Relaxed surfaces of InScAu2O4 (R-3m)

Miller indices refer to the conventional cell with roughly a = 3.3 Å, c = 36.8 Å. A slab's termination, or an adsorbate's site, needn't be the most stable one. Unless it was free, the lattice is the bulk crystal's, which may come from another functional.

A (10-14) slab (8 Au, 4 In, 16 O and 4 Sc atoms), relaxed in r2SCAN+rVV10:
32
Lattice="3.2586 0 0 0 12.8298 0 0 0 24.2164" pbc="T T F"
O 0 8.982 7.414
O 0 2.655 7.655
Au 0 0.695 8.123
Au 0 7.063 8.118
In 1.629 10.092 8.066
Sc 1.629 3.683 8.237
O 0 11.509 8.522
O 0 5.098 8.645
O 1.629 9.893 10.206
O 1.629 3.573 10.254
Sc 0 4.89 10.731
In 0 11.218 10.713
Au 1.629 1.614 10.813
Au 1.629 7.947 10.835
O 1.629 6.007 11.414
O 1.629 12.469 11.356
O 0 4.34 12.802
O 0 10.708 12.861
Au 0 2.4 13.382
Au 0 8.733 13.403
Sc 1.629 5.457 13.485
In 1.629 11.959 13.503
O 0 0.454 14.01
O 0 6.774 13.962
O 1.629 5.249 15.572
O 1.629 11.668 15.694
Sc 0 6.664 15.979
Au 1.629 3.284 16.099
Au 1.629 9.652 16.093
In 0 0.255 16.151
O 1.629 7.692 16.561
O 1.629 1.365 16.803

A (10-17) slab (20 Au, 10 In, 40 O and 10 Sc atoms), relaxed in r2SCAN+rVV10 with the first 30 atoms held:
80
Lattice="6.5171 0 0 -1.6293 13.9214 0 0 0 27.3319" pbc="T T F"
O 0 0.979 11.461
O 3.259 0.979 11.461
Sc 1.629 2.289 11.826
Sc 4.888 2.289 11.826
O 0 3.599 12.19
O 3.259 3.599 12.19
Au 1.629 13.11 12.423
Au 4.888 13.11 12.423
O 1.629 8.531 12.745
O 4.888 8.531 12.745
In 0 9.917 13.069
In 3.259 9.917 13.069
O 1.629 11.303 13.393
O 4.888 11.303 13.393
Au 1.629 6.725 13.715
Au 4.888 6.725 13.715
O 1.629 2.314 13.948
O 4.888 2.314 13.948
Sc 0 3.624 14.312
Sc 3.259 3.624 14.312
O 1.629 4.934 14.676
O 4.888 4.934 14.676
Au 1.629 0.523 14.909
Au 4.888 0.523 14.909
O 0 9.866 15.232
O 3.259 9.866 15.232
In 1.629 11.252 15.555
In 4.888 11.252 15.555
O 0 12.637 15.879
O 3.259 12.637 15.879
O 4.888 5.723 7.64
O 1.63 5.797 7.737
In -0.035 6.995 8.144
In 3.295 6.995 8.144
O 1.63 8.42 8.234
O 4.888 8.403 8.353
Au 1.626 10.498 8.367
Au 4.886 4.031 8.733
Au 1.631 4.068 8.786
O 3.266 13.638 9.05
O -0.008 13.639 9.053
Sc -0.001 0.877 9.437
Sc 3.259 0.866 9.443
O 1.634 2.254 9.706
O 4.883 2.251 9.712
Au -0.051 11.861 9.987
Au 3.309 11.861 9.986
O 0.022 7.209 10.321
O 3.237 7.209 10.321
In 1.63 8.586 10.541
In 4.888 8.602 10.476
O -0.026 10.019 10.906
O 3.284 10.019 10.906
Au 0.012 5.419 11.296
Au 3.247 5.419 11.296
Au -0.006 8.007 16.099
Au 3.264 8.007 16.099
O 0.015 3.504 16.413
O 3.244 3.504 16.413
Sc 4.888 4.871 16.802
Sc 1.629 4.828 16.881
O -0.021 6.187 17
O 3.279 6.187 17
Au 0.065 1.707 17.383
Au 3.194 1.706 17.383
O 1.638 11.3 17.766
O 4.879 11.301 17.769
In 0 12.698 18.037
In 3.259 12.738 18.025
O 0.016 0.014 18.509
O 3.243 0.012 18.507
Au 1.634 9.432 18.608
Au 4.883 9.408 18.569
O 1.629 5.112 18.849
Au 4.89 3.031 19.013
O 4.887 5.094 18.977
Sc 0.043 6.48 19.032
Sc 3.215 6.479 19.032
O 4.887 7.601 19.403
O 1.629 7.65 19.5
